Relaxed structures from a DFT study of one NH3 molecule in amorphous SiO2 of ordinary density, built by bond switching

They can include metastable forms, forms that only their symmetry keeps from distorting, and reference structures, such as a clean host or a free molecule. Many lattices were held, and may come from another functional. Learned potentials proposed many of the starting structures, and made any amorphous part.

A cell of the film with one added NH3 (3 H, 1 N, 72 O and 36 Si atoms), relaxed in r2SCAN+rVV10:
112
Lattice="11.7756 0.2864 0.1297 0.2856 11.2206 -0.2458 0.1298 -0.2514 12.2346" pbc="T T T"
Si 11.594 8.257 0.133
O 10.299 9.227 0.292
O 1.056 2.477 0.43
O 9.587 4.598 0.388
O 6.596 5.314 0.592
O 0.289 0.157 0.722
O 5.518 10.874 0.805
Si 2.507 2.921 0.924
O 3.541 1.668 0.977
Si 8.88 9.7 0.955
O 0.861 8.024 1.233
O 8.7 2.301 1.267
O 9.125 11.061 1.77
Si 4.662 0.933 1.874
O 8.305 8.617 2
O 2.678 6.284 2.117
O 5.89 1.934 2.207
Si 6.304 5.258 2.177
Si 0.092 0.27 2.328
O 2.477 3.629 2.396
O 4.783 4.862 2.447
Si 9.115 1.354 2.486
Si 1.377 7.148 2.481
O 10.674 1.6 2.834
O 0.196 6.081 2.817
O 6.663 6.712 2.772
O 11.595 10.366 2.798
O 7.158 4.122 2.944
Si 3.249 4.969 2.876
O 1.434 0.671 3.12
O 9.274 6.405 3.079
Si 8.038 7.476 3.108
O 4.032 0.455 3.285
Si 6.755 2.624 3.386
O 8.128 1.801 3.682
Si 10.675 6.71 3.828
O 1.731 8.08 3.754
Si 2.667 0.467 4.145
O 10.638 8.311 4.088
Si 10.959 9.879 4.199
O 3.124 5.15 4.471
O 7.896 8.079 4.593
O 9.592 10.64 4.583
O 2.88 10.264 4.67
O 5.908 2.59 4.769
Si 1.796 9.126 4.991
O 10.84 5.956 5.233
O 0.328 9.812 5.195
O 2.644 1.64 5.256
O 6.895 0.291 5.743
Si 8.643 10.902 5.869
Si 6.171 1.706 6.104
Si 3.197 5.196 6.076
Si 7.975 8.018 6.206
O 2.15 8.364 6.361
O 4.28 6.29 6.587
Si 3.272 2.118 6.67
O 3.462 3.724 6.664
O 1.793 5.74 6.672
O 6.577 7.459 6.745
O 8.364 9.521 6.673
O 4.749 1.456 6.834
Si 10.573 6.424 6.758
O 9.082 7.019 6.814
O 9.174 0.758 7.029
O 7.209 2.508 7.059
Si 1.443 7.212 7.25
O 11.6 7.584 7.267
Si 5.526 6.58 7.574
O 10.749 5.125 7.657
O 2.308 1.681 7.901
Si 8.437 1.891 7.921
O 5.99 5.073 8.003
O 9.336 3.101 8.445
O 1.984 7.4 8.748
Si 10.562 4.072 8.841
O 11.851 3.117 8.933
O 5.23 7.476 8.901
O 7.848 1.074 9.195
Si 1.548 2.296 9.201
Si 5.899 4.456 9.499
O 6.006 2.857 9.718
O 2.396 3.578 9.67
H 11.039 0.221 9.853
O 10.286 4.946 10.176
O 4.518 4.971 10.168
H 0.48 10.007 10.226
O 7.13 5.16 10.254
Si 2.169 7.385 10.346
O 1.402 1.206 10.385
Si 7.093 1.848 10.4
Si 5.132 8.083 10.4
N 11.623 11.081 10.514
O 5.722 9.588 10.554
Si 3.081 4.531 10.755
O 3.548 8.121 10.769
O 2.195 5.875 10.919
O 0.859 8.149 10.951
H 10.805 10.68 10.977
O 8.194 2.738 11.162
O 6.414 0.745 11.342
O 6.018 7.219 11.462
Si 9.974 5.592 11.632
Si 7.112 6.037 11.598
Si 0.392 1.05 11.719
O 10.728 2.113 11.652
O 8.652 6.556 11.7
Si 6.509 10.464 11.669
O 7.942 9.759 12.004
O 11.202 6.495 12.138
Si 9.403 2.812 12.226
O 3.27 3.784 12.156

A cell of the film with one added NH3 (3 H, 1 N, 72 O and 36 Si atoms), relaxed in r2SCAN+rVV10:
112
Lattice="11.7756 0.2864 0.1297 0.2856 11.2206 -0.2458 0.1298 -0.2514 12.2346" pbc="T T T"
O 3.317 4.15 0.044
Si 11.593 8.241 0.058
O 10.313 9.22 0.236
O 9.677 4.51 0.308
O 1.142 2.724 0.424
O 6.534 5.213 0.59
O 0.388 0.263 0.698
O 5.519 10.912 0.83
Si 8.908 9.706 0.904
O 3.528 1.703 0.994
Si 2.624 3.045 1
O 0.883 8.014 1.145
O 8.647 2.315 1.246
O 9.159 11.073 1.712
Si 4.667 0.973 1.891
O 8.355 8.649 1.985
O 2.72 6.308 2.137
O 5.882 1.99 2.209
Si 6.313 5.25 2.192
Si 0.101 0.304 2.315
Si 9.102 1.359 2.446
Si 1.398 7.176 2.418
O 2.536 3.669 2.491
O 4.814 4.904 2.608
O 6.706 6.735 2.664
O 10.67 1.637 2.759
O 0.228 6.104 2.773
O 11.595 10.397 2.754
O 7.198 4.139 2.965
Si 3.268 5.037 2.987
O 9.307 6.408 3.014
O 1.416 0.739 3.133
Si 8.073 7.481 3.053
O 4.021 0.534 3.305
Si 6.772 2.643 3.395
O 1.731 8.173 3.639
O 8.129 1.781 3.662
Si 10.699 6.714 3.78
O 10.649 8.317 4.037
Si 2.655 0.533 4.162
Si 10.946 9.885 4.152
O 7.884 8.037 4.549
O 9.566 10.627 4.541
O 3.054 5.225 4.561
O 2.87 10.316 4.647
O 5.933 2.606 4.778
Si 1.806 9.148 4.923
O 0.321 9.827 5.147
O 10.848 5.948 5.175
O 2.624 1.676 5.304
O 6.862 0.293 5.778
Si 8.615 10.863 5.841
Si 6.179 1.742 6.128
Si 3.032 5.304 6.18
Si 7.945 7.958 6.162
O 2.181 8.36 6.254
O 8.36 9.463 6.618
Si 3.224 2.183 6.726
O 1.655 5.928 6.696
O 4.215 6.294 6.68
Si 10.544 6.369 6.707
O 9.02 6.91 6.738
O 6.528 7.454 6.709
O 3.24 3.796 6.765
O 4.743 1.601 6.868
O 9.183 0.687 7.007
O 7.273 2.511 7.048
Si 1.318 7.467 7.339
O 11.46 7.574 7.279
O 10.703 5.033 7.563
Si 5.507 6.578 7.588
H 11.902 10.081 7.564
Si 8.471 1.829 7.91
O 2.301 1.623 7.966
O 6.017 5.07 7.987
N 0.715 9.315 8.118
H 1.501 9.93 8.338
O 9.425 2.978 8.471
O 2.127 7.264 8.746
Si 10.572 4.057 8.814
O 5.287 7.466 8.939
O 11.926 3.207 9.005
O 7.805 1.012 9.146
H 11.953 9.482 9.108
Si 1.536 2.215 9.277
Si 5.907 4.435 9.47
O 6.011 2.835 9.695
O 2.485 3.329 9.926
O 4.507 4.946 10.107
O 10.239 4.978 10.106
O 7.122 5.121 10.267
Si 2.191 7.298 10.339
O 1.221 1.059 10.417
Si 7.085 1.803 10.358
Si 5.136 8.037 10.446
O 5.677 9.559 10.612
Si 3.135 4.49 10.814
O 3.558 8.021 10.829
O 2.171 5.782 10.923
O 0.852 8.084 10.862
O 8.237 2.663 11.09
O 6.391 0.729 11.323
O 6.027 7.176 11.506
Si 9.974 5.558 11.6
Si 7.09 5.968 11.629
O 10.74 1.953 11.697
Si 6.492 10.458 11.685
O 8.63 6.474 11.766
Si 0.503 1.272 11.879
O 7.924 9.752 11.997
O 11.189 6.474 12.103
Si 9.405 2.74 12.186

A cell of the film with one added NH3 (3 H, 1 N, 72 O and 36 Si atoms), relaxed in r2SCAN+rVV10:
112
Lattice="11.7756 0.2864 0.1297 0.2856 11.2206 -0.2458 0.1298 -0.2514 12.2346" pbc="T T T"
O 3.264 4.166 0
Si 11.538 8.251 0.061
O 10.252 9.224 0.196
O 9.654 4.519 0.284
O 1.111 2.722 0.425
O 6.549 5.191 0.593
O 0.382 0.264 0.715
O 5.452 10.903 0.81
H 3.409 8.448 0.855
Si 8.881 9.704 0.911
O 3.511 1.715 0.966
Si 2.597 3.055 0.97
O 0.744 8.055 1.187
O 8.626 2.338 1.265
H 2.689 9.694 1.613
O 9.148 11.084 1.691
N 3.055 8.753 1.765
Si 4.63 0.978 1.878
O 8.363 8.652 2.014
O 5.861 1.966 2.206
Si 6.351 5.218 2.197
O 2.794 6.308 2.169
Si 0.074 0.325 2.328
Si 1.598 7.39 2.41
H 3.858 8.833 2.391
Si 9.079 1.363 2.45
O 2.543 3.658 2.467
O 4.846 4.867 2.581
O 6.797 6.687 2.671
O 10.645 1.653 2.767
O 0.403 6.237 2.801
O 11.6 10.414 2.773
O 7.209 4.099 2.984
Si 3.297 5.009 2.964
O 9.442 6.434 2.998
O 1.402 0.743 3.139
Si 8.165 7.447 3.064
O 3.977 0.507 3.284
Si 6.746 2.612 3.404
O 8.098 1.749 3.671
Si 10.849 6.774 3.763
O 1.696 8.128 3.873
O 10.656 8.358 4.097
Si 2.629 0.548 4.181
Si 10.947 9.922 4.178
O 9.551 10.658 4.512
O 3.16 5.127 4.553
O 7.928 7.98 4.563
O 2.851 10.342 4.698
O 5.882 2.561 4.773
Si 1.75 9.216 5.05
O 10.941 6.002 5.176
O 2.611 1.714 5.297
O 12.064 10.219 5.317
O 6.849 0.258 5.752
Si 8.619 10.877 5.824
Si 6.142 1.684 6.115
Si 3.185 5.21 6.15
Si 8.008 7.963 6.172
O 2.093 8.481 6.435
O 4.28 6.296 6.647
O 8.388 9.478 6.606
Si 3.233 2.132 6.74
O 1.78 5.803 6.667
Si 10.612 6.4 6.705
O 6.6 7.448 6.745
O 3.393 3.743 6.797
O 9.101 6.951 6.778
O 4.716 1.471 6.856
O 9.158 0.733 6.972
O 7.199 2.489 7.043
Si 1.422 7.265 7.264
O 11.579 7.578 7.299
O 10.781 5.06 7.559
Si 5.561 6.569 7.588
Si 8.435 1.851 7.886
O 2.273 1.623 7.959
O 6.04 5.054 7.979
O 9.349 3.054 8.403
O 2.035 7.401 8.735
Si 10.546 4.064 8.784
O 5.271 7.445 8.932
O 11.852 3.144 8.99
O 7.813 1.024 9.138
Si 1.481 2.189 9.265
Si 5.884 4.412 9.459
O 5.99 2.815 9.692
O 2.4 3.344 9.892
O 4.462 4.918 10.047
O 10.205 4.976 10.078
O 7.079 5.109 10.271
Si 2.133 7.344 10.329
O 1.201 1.056 10.428
Si 7.077 1.791 10.352
Si 5.118 8.019 10.434
O 5.653 9.539 10.606
Si 3.083 4.494 10.763
O 2.141 5.802 10.841
O 3.536 8.013 10.829
O 0.836 8.118 10.903
O 8.214 2.655 11.097
O 6.375 0.711 11.309
O 5.976 7.149 11.518
Si 9.948 5.563 11.57
Si 7.068 5.956 11.63
O 10.712 1.94 11.716
O 8.601 6.478 11.74
Si 6.457 10.449 11.68
Si 0.478 1.264 11.881
O 7.865 9.731 12.03
O 11.163 6.481 12.054
Si 9.384 2.744 12.193

A cell of the film with one added NH3 (3 H, 1 N, 72 O and 36 Si atoms), relaxed in r2SCAN+rVV10:
112
Lattice="11.7756 0.2864 0.1297 0.2856 11.2206 -0.2458 0.1298 -0.2514 12.2346" pbc="T T T"
O 3.276 4.132 0.021
Si 11.616 8.293 0.1
H 2.755 10.929 0.203
O 9.823 4.504 0.278
O 10.341 9.265 0.304
O 1.272 2.477 0.401
O 6.596 5.166 0.603
O 0.059 0.176 0.82
O 5.545 10.862 0.888
Si 2.667 2.99 0.996
Si 8.943 9.766 0.97
O 3.694 1.738 1.074
O 0.917 8.057 1.184
O 8.889 2.427 1.425
O 9.132 11.144 1.78
Si 4.763 0.934 1.984
O 8.381 8.683 2.024
Si 6.322 5.244 2.192
O 2.681 6.309 2.159
O 5.992 1.91 2.336
Si 0.034 0.2 2.426
O 2.512 3.662 2.467
O 4.8 4.89 2.511
Si 1.369 7.184 2.458
Si 9.169 1.396 2.606
O 6.683 6.751 2.635
O 11.536 10.277 2.84
Si 3.27 5.019 2.942
O 11.932 6.429 2.878
O 7.17 4.165 3.044
O 1.476 0.528 3.086
O 10.706 1.545 3.1
O 9.247 6.423 3.091
Si 8.03 7.517 3.069
O 4.065 0.428 3.349
Si 6.811 2.664 3.512
O 1.692 8.112 3.737
O 8.179 1.846 3.8
Si 10.662 6.702 3.818
Si 2.675 0.409 4.173
O 10.599 8.273 4.211
Si 10.913 9.842 4.264
O 3.148 5.204 4.531
O 7.772 8.114 4.54
O 9.541 10.604 4.612
O 2.88 10.228 4.736
O 5.944 2.646 4.882
Si 1.759 9.109 5.013
O 10.889 5.889 5.18
O 2.631 1.611 5.251
O 12.082 10.11 5.355
O 6.864 0.302 5.772
Si 8.594 10.874 5.898
Si 3.173 5.174 6.138
Si 7.896 8.006 6.145
Si 6.173 1.715 6.195
O 2.078 8.281 6.347
O 9.043 7.008 6.643
Si 3.24 2.086 6.679
O 3.439 3.689 6.681
O 1.74 5.664 6.7
O 4.228 6.249 6.729
Si 10.506 6.365 6.68
O 6.528 7.402 6.715
O 8.267 9.49 6.673
O 4.727 1.45 6.878
O 9.158 0.686 7.07
O 7.227 2.456 7.182
Si 1.379 7.142 7.256
O 11.536 7.472 7.298
O 10.479 5.029 7.526
Si 5.543 6.528 7.622
O 2.241 1.65 7.877
Si 8.464 1.796 8.016
O 6.051 5.021 8.017
O 9.413 2.948 8.585
O 0.187 3.12 8.736
O 1.978 7.354 8.726
Si 10.52 4.098 8.813
O 5.329 7.43 8.963
Si 1.463 2.255 9.175
O 7.848 0.97 9.268
Si 5.949 4.399 9.513
O 6.09 2.816 9.803
O 2.499 3.272 9.885
O 4.526 4.897 10.111
O 10.245 5.058 10.087
O 1.032 1.089 10.196
O 7.16 5.125 10.281
Si 2.164 7.292 10.316
Si 7.155 1.778 10.484
Si 5.161 7.996 10.47
O 5.682 9.525 10.678
Si 3.126 4.443 10.773
O 2.168 5.752 10.82
O 3.561 7.99 10.778
O 0.913 8.142 10.928
H 2.161 10.056 11.113
H 3.005 0.016 11.185
O 8.305 2.584 11.264
O 6.376 0.71 11.398
O 6.033 7.133 11.541
N 2.512 10.926 11.522
Si 10.025 5.576 11.608
O 10.863 1.891 11.721
Si 7.132 5.945 11.658
Si 6.522 10.429 11.739
Si 0.649 1.005 11.835
O 8.661 6.461 11.818
O 7.964 9.757 12.039
O 11.222 6.533 12.096
Si 9.584 2.695 12.256

A cell of the film with one added NH3 (3 H, 1 N, 72 O and 36 Si atoms), relaxed in r2SCAN+rVV10:
112
Lattice="11.7756 0.2864 0.1297 0.2856 11.2206 -0.2458 0.1298 -0.2514 12.2346" pbc="T T T"
O 3.276 4.226 -0.028
Si 11.552 8.218 0.087
O 9.61 4.537 0.307
O 10.274 9.189 0.261
O 1.135 2.768 0.367
H 3.284 10.234 0.382
O 6.566 5.276 0.576
O 0.381 0.313 0.656
O 5.558 10.99 0.799
O 3.546 1.759 0.911
Si 2.619 3.088 0.924
Si 8.874 9.714 0.895
H 2.196 9.242 1.036
O 8.606 2.299 1.179
O 0.756 7.922 1.245
N 2.967 9.861 1.275
H 3.726 9.264 1.608
O 9.138 11.079 1.694
Si 4.658 1.039 1.854
O 8.278 8.681 1.981
O 2.698 6.315 2.147
O 5.872 2.063 2.16
Si 6.328 5.285 2.17
Si 0.118 0.36 2.277
Si 9.086 1.375 2.397
O 2.544 3.679 2.43
O 4.821 4.915 2.519
Si 1.348 7.109 2.501
O 10.649 1.665 2.693
O 6.677 6.763 2.703
O 11.629 10.442 2.706
O 7.212 4.18 2.948
Si 3.29 5.026 2.936
O 0.231 5.994 2.89
O 9.301 6.426 2.923
Si 8.066 7.495 3.042
O 1.371 0.874 3.141
O 4.024 0.634 3.282
Si 6.768 2.681 3.357
O 8.121 1.814 3.615
O 1.709 8.092 3.725
Si 10.651 6.722 3.765
O 10.67 8.339 3.906
Si 2.634 0.55 4.1
Si 10.949 9.909 4.079
O 3.142 5.174 4.524
O 9.554 10.622 4.463
O 7.986 7.996 4.567
O 2.838 10.313 4.565
O 5.914 2.644 4.734
Si 1.763 9.178 4.924
O 10.667 6.036 5.208
O 12.061 10.132 5.234
O 2.62 1.654 5.29
O 6.872 0.325 5.67
Si 8.622 10.912 5.761
Si 6.174 1.749 6.062
Si 3.146 5.218 6.13
Si 7.952 8.023 6.18
O 2.11 8.433 6.307
O 1.73 5.801 6.642
O 6.512 7.495 6.642
O 8.325 9.545 6.581
Si 3.25 2.123 6.699
O 3.358 3.742 6.741
O 4.222 6.3 6.672
O 4.761 1.528 6.822
Si 10.507 6.476 6.753
O 9.187 0.76 6.894
O 9.013 7.053 6.915
O 7.25 2.539 6.983
Si 1.389 7.288 7.197
O 11.546 7.648 7.202
O 10.758 5.157 7.608
Si 5.536 6.607 7.554
Si 8.478 1.879 7.82
O 2.314 1.616 7.938
O 6.065 5.107 7.941
O 9.415 3.058 8.348
O 1.928 7.479 8.692
Si 10.578 4.084 8.777
O 11.918 3.208 8.931
O 5.311 7.503 8.892
O 7.843 1.055 9.068
Si 1.524 2.211 9.226
Si 5.911 4.452 9.416
O 6.019 2.853 9.625
O 2.465 3.343 9.862
O 4.491 4.957 10.011
O 10.22 4.938 10.103
O 7.1 5.141 10.244
Si 7.106 1.826 10.28
Si 2.13 7.376 10.28
O 1.207 1.085 10.382
Si 5.125 8.07 10.397
O 5.65 9.592 10.603
Si 3.11 4.524 10.719
O 2.147 5.821 10.748
O 3.537 8.048 10.719
O 8.237 2.699 11.023
O 0.87 8.132 10.97
O 6.418 0.743 11.238
O 5.995 7.2 11.468
Si 9.945 5.56 11.573
Si 7.082 6.009 11.589
Si 6.503 10.497 11.645
O 10.729 2.01 11.658
O 8.623 6.516 11.703
Si 0.488 1.311 11.834
O 7.915 9.759 11.963
Si 9.38 2.764 12.148
O 11.18 6.456 12.058

A cell of the film with one added NH3 (3 H, 1 N, 72 O and 36 Si atoms), relaxed in r2SCAN+rVV10:
112
Lattice="11.4902 0.0023 0.0494 0.0017 11.7105 0.0344 0.0495 0.0341 11.5699" pbc="T T T"
O 4.907 4.191 0.232
O 2.462 5.787 0.184
Si 6.11 7.622 0.192
Si 1.203 2.101 0.348
O 0.669 7.651 0.252
Si 4.28 2.692 0.388
O 2.694 2.699 0.629
O 1.217 0.552 0.818
Si 8.1 4.201 1.145
O 5.115 6.715 1.096
O 7.184 8.361 1.113
O 0.141 3.015 1.161
Si 1.474 6.593 1.211
Si 6.755 1.538 1.471
Si 5.305 5.163 1.475
O 5.192 2.035 1.597
O 7.889 2.674 1.585
O 9.564 4.697 1.571
O 6.887 5.03 1.842
O 0.515 5.515 1.941
Si 11.029 4.241 2.092
O 9.449 9.076 2.078
H 4.384 9.027 2.159
O 2.419 7.357 2.263
Si 1.224 11.549 2.301
O 2.221 10.279 2.4
Si 7.945 8.659 2.488
O 11.193 11.049 2.634
O 7.082 0.568 2.692
O 4.33 4.762 2.671
O 0.442 8.531 2.838
Si 10.709 9.53 2.988
Si 2.101 8.76 3.098
N 4.104 8.806 3.116
O 1.7 1.002 3.288
H 4.474 7.874 3.314
O 7.184 9.82 3.311
O 7.847 7.378 3.474
O 10.84 3.765 3.633
H 4.559 9.463 3.747
Si 7.207 11.283 3.98
O 3.323 2.884 4.234
Si 4.171 4.249 4.183
O 10.158 9.545 4.507
Si 2.44 1.587 4.587
O 8.336 3.729 4.574
O 5.658 4.007 4.764
O 1.993 8.823 4.753
Si 9.911 3.575 4.947
O 3.369 5.448 4.905
O 5.883 11.43 4.89
O 8.542 11.533 4.873
Si 8.202 7.129 5.029
O 9.8 6.842 5.062
O 3.38 0.438 5.217
Si 7.088 4.295 5.45
Si 9.852 10.763 5.5
O 10.128 2.151 5.642
O 7.324 5.892 5.599
O 0.877 6.228 5.629
O 1.306 2.008 5.658
O 11.2 11.618 5.742
O 4.163 9.657 5.803
Si 4.571 11.235 5.799
O 7.804 8.394 5.963
O 10.366 4.592 6.123
Si 2.4 5.927 6.102
Si 10.816 6.139 6.105
Si 2.776 8.864 6.159
Si 11.405 1.409 6.273
O 3.024 7.328 6.653
O 7.093 3.557 6.89
O 9.545 10.122 6.946
O 2.38 4.714 7.166
Si 8.243 9.239 7.278
O 2.024 9.644 7.375
O 4.859 11.573 7.353
O 10.579 6.801 7.56
O 7.124 10.321 7.642
O 4.605 3.347 7.69
O 11.432 1.504 7.894
Si 6.147 3.364 8.183
Si 3.109 3.696 8.192
O 2.384 2.271 8.314
Si 5.7 10.573 8.316
O 8.558 8.262 8.511
O 5.044 9.098 8.506
Si 9.519 6.987 8.766
Si 1.159 1.416 8.923
O 8.591 5.685 8.914
Si 1.729 9.977 8.945
O 6.619 2.024 8.98
O 1.542 11.564 9.123
O 6.249 4.639 9.167
O 1.373 6.607 9.529
O 0.463 9.128 9.504
O 3.07 4.483 9.607
O 5.795 11.323 9.732
O 3.93 6.987 9.752
Si 4.258 8.57 9.818
O 2.941 9.492 9.92
Si 7.423 5.366 9.981
O 10.329 7.193 10.139
Si 6.024 1.123 10.197
Si 2.734 5.959 10.158
Si 0.365 7.682 10.246
O 0.813 2.092 10.355
O 4.626 1.848 10.624
O 6.891 6.739 10.653
O 8.006 4.377 11.112
O 5.218 8.791 11.104
O 6.945 0.983 11.527

A cell of the film with one added NH3 (3 H, 1 N, 72 O and 36 Si atoms), relaxed in r2SCAN+rVV10:
112
Lattice="11.4902 0.0023 0.0494 0.0017 11.7105 0.0344 0.0495 0.0341 11.5699" pbc="T T T"
O 4.959 4.158 0.239
O 2.564 5.852 0.178
Si 6.046 7.615 0.243
O 0.782 7.738 0.216
Si 1.277 2.135 0.408
Si 4.34 2.665 0.445
O 1.216 0.545 0.809
O 2.77 2.668 0.774
Si 8.14 4.195 1.116
O 5.09 6.673 1.135
Si 1.566 6.655 1.171
O 7.07 8.394 1.185
O 0.22 3.04 1.251
Si 6.842 1.513 1.459
O 7.981 2.654 1.547
O 9.615 4.717 1.486
Si 5.336 5.13 1.493
O 5.292 2.018 1.626
O 6.927 5.001 1.844
O 0.569 5.592 1.875
Si 11.074 4.322 2.077
O 9.276 9.208 2.096
O 2.436 7.481 2.279
Si 1.214 11.521 2.284
O 2.147 10.186 2.423
Si 7.808 8.695 2.563
O 11.166 11.036 2.575
O 7.197 0.531 2.665
O 4.351 4.683 2.664
O 0.2 8.465 2.822
Si 10.553 9.586 2.985
Si 1.779 8.728 3.079
O 1.705 0.948 3.27
O 7.075 9.818 3.449
O 7.843 7.401 3.532
O 10.831 3.964 3.639
Si 7.178 11.319 4.017
O 3.466 2.718 4.186
Si 4.169 4.167 4.169
O 10.122 9.611 4.531
Si 2.471 1.519 4.567
O 8.314 3.784 4.593
O 2.033 8.754 4.666
O 5.644 4.071 4.807
O 3.208 5.258 4.849
Si 9.899 3.657 4.929
O 5.853 11.588 4.89
O 8.507 11.565 4.931
O 9.803 6.867 5.103
Si 8.203 7.154 5.087
O 3.285 0.301 5.227
O 10.169 2.19 5.493
Si 7.072 4.331 5.496
Si 9.842 10.832 5.534
O 1.341 2.058 5.582
O 7.333 5.922 5.678
O 0.858 6.232 5.689
O 4.233 9.574 5.669
Si 4.557 11.169 5.746
O 11.208 11.67 5.718
O 7.849 8.422 6.034
Si 2.382 5.842 6.098
Si 2.867 8.775 6.056
Si 11.431 1.486 6.201
O 10.328 4.608 6.173
Si 10.799 6.151 6.16
O 3.111 7.239 6.529
O 7.045 3.558 6.917
O 9.586 10.186 6.994
O 2.366 4.694 7.223
Si 8.281 9.291 7.328
O 2.086 9.54 7.264
O 4.815 11.47 7.318
O 10.564 6.831 7.605
O 7.169 10.391 7.666
O 11.383 1.624 7.8
O 4.544 3.274 7.762
Si 6.093 3.363 8.211
Si 3.021 3.603 8.243
O 2.236 2.228 8.347
Si 5.71 10.554 8.301
O 5.145 9.04 8.477
O 8.609 8.353 8.59
Si 9.525 7.038 8.825
Si 1.798 9.953 8.816
O 1.629 11.537 8.944
Si 0.958 1.336 8.994
O 6.606 2.035 9.014
O 8.567 5.759 8.954
O 6.226 4.663 9.165
H 10.435 11.357 9.287
O 0.51 9.134 9.42
O 1.4 6.591 9.53
O 3.04 4.425 9.653
O 3.966 6.933 9.656
O 5.772 11.315 9.714
Si 4.297 8.515 9.752
O 2.986 9.448 9.804
N 10.785 0.379 9.874
H 10.024 1.044 10.022
Si 7.392 5.385 9.998
Si 2.773 5.933 10.131
Si 6.017 1.101 10.209
O 10.377 7.233 10.179
Si 0.426 7.709 10.216
O 0.938 2.196 10.421
O 4.628 1.801 10.685
O 6.88 6.736 10.726
H 11.004 11.66 10.81
O 8 4.359 11.086
O 5.173 8.747 11.085
O 6.993 0.954 11.508

A cell of the film with one added NH3 (3 H, 1 N, 72 O and 36 Si atoms), relaxed in r2SCAN+rVV10:
112
Lattice="11.4902 0.0023 0.0494 0.0017 11.7105 0.0344 0.0495 0.0341 11.5699" pbc="T T T"
O 6.96 0.797 0.137
O 4.971 4.196 0.216
O 2.548 5.823 0.2
Si 6.039 7.635 0.243
O 0.72 7.659 0.241
Si 1.313 2.063 0.319
Si 4.442 2.647 0.309
O 2.832 2.604 0.477
O 1.3 0.516 0.825
Si 8.14 4.198 1.14
O 7.066 8.465 1.142
O 0.293 3.019 1.158
Si 1.54 6.61 1.203
O 5.107 6.691 1.157
O 9.641 4.669 1.497
Si 5.336 5.136 1.491
Si 6.799 1.539 1.558
O 5.257 2.082 1.635
O 7.96 2.668 1.573
O 6.93 5.018 1.86
O 0.583 5.527 1.935
O 9.262 9.342 2.047
Si 11.101 4.234 2.06
O 2.39 7.47 2.301
Si 1.246 11.537 2.313
Si 7.806 8.79 2.513
O 2.155 10.189 2.479
O 11.189 11.097 2.616
O 4.331 4.703 2.654
O 0.161 8.506 2.79
O 7.127 0.68 2.858
Si 10.539 9.652 2.964
Si 1.739 8.726 3.093
O 1.719 0.977 3.297
O 7.058 9.89 3.415
O 7.894 7.48 3.453
O 10.856 3.774 3.604
Si 7.142 11.347 4.099
O 3.392 2.795 4.243
Si 4.173 4.2 4.165
O 8.332 3.75 4.543
O 10.09 9.629 4.509
Si 2.442 1.559 4.609
O 1.952 8.733 4.69
O 5.66 4.03 4.761
Si 9.905 3.596 4.91
O 3.286 5.342 4.874
Si 8.219 7.176 5.001
O 5.83 11.549 4.999
O 8.478 11.561 5.009
O 9.818 6.887 5.056
O 3.272 0.367 5.291
Si 7.091 4.337 5.425
O 7.335 5.933 5.528
O 1.289 2.047 5.635
O 10.12 2.176 5.621
Si 9.816 10.806 5.56
O 0.86 6.224 5.656
O 4.139 9.598 5.689
Si 4.502 11.178 5.813
O 11.18 11.644 5.768
O 7.828 8.409 5.98
O 10.34 4.61 6.098
Si 2.384 5.872 6.091
Si 10.795 6.152 6.114
Si 2.782 8.797 6.082
Si 11.398 1.448 6.265
O 3.048 7.276 6.588
O 7.099 3.655 6.886
O 9.554 10.135 7.004
O 2.36 4.697 7.196
Si 8.235 9.246 7.298
O 1.994 9.576 7.279
O 4.742 11.449 7.39
O 10.54 6.805 7.571
O 7.116 10.348 7.622
O 4.612 3.367 7.676
O 11.423 1.541 7.89
Si 6.154 3.407 8.179
Si 3.118 3.672 8.198
O 2.406 2.235 8.305
Si 5.682 10.534 8.332
O 5.116 9.017 8.491
O 8.553 8.299 8.555
H 8.451 0.222 8.692
Si 9.499 7.004 8.794
Si 1.727 9.928 8.849
Si 1.174 1.382 8.895
O 6.701 2.076 8.903
O 8.555 5.721 8.946
O 1.51 11.514 9.021
O 6.221 4.681 9.177
O 0.474 9.082 9.453
O 3.057 4.429 9.632
O 1.367 6.542 9.555
N 8.328 0.42 9.686
O 3.928 6.932 9.675
O 5.823 11.283 9.731
Si 4.261 8.513 9.765
O 2.95 9.45 9.801
H 8.984 1.165 9.929
Si 7.386 5.391 10.015
Si 6.408 1.026 10.168
Si 2.756 5.92 10.155
O 10.335 7.196 10.158
Si 0.383 7.656 10.238
H 8.599 11.302 10.254
O 0.824 2.007 10.351
O 4.963 1.828 10.608
O 6.883 6.754 10.73
O 8.003 4.373 11.107
O 5.133 8.746 11.096
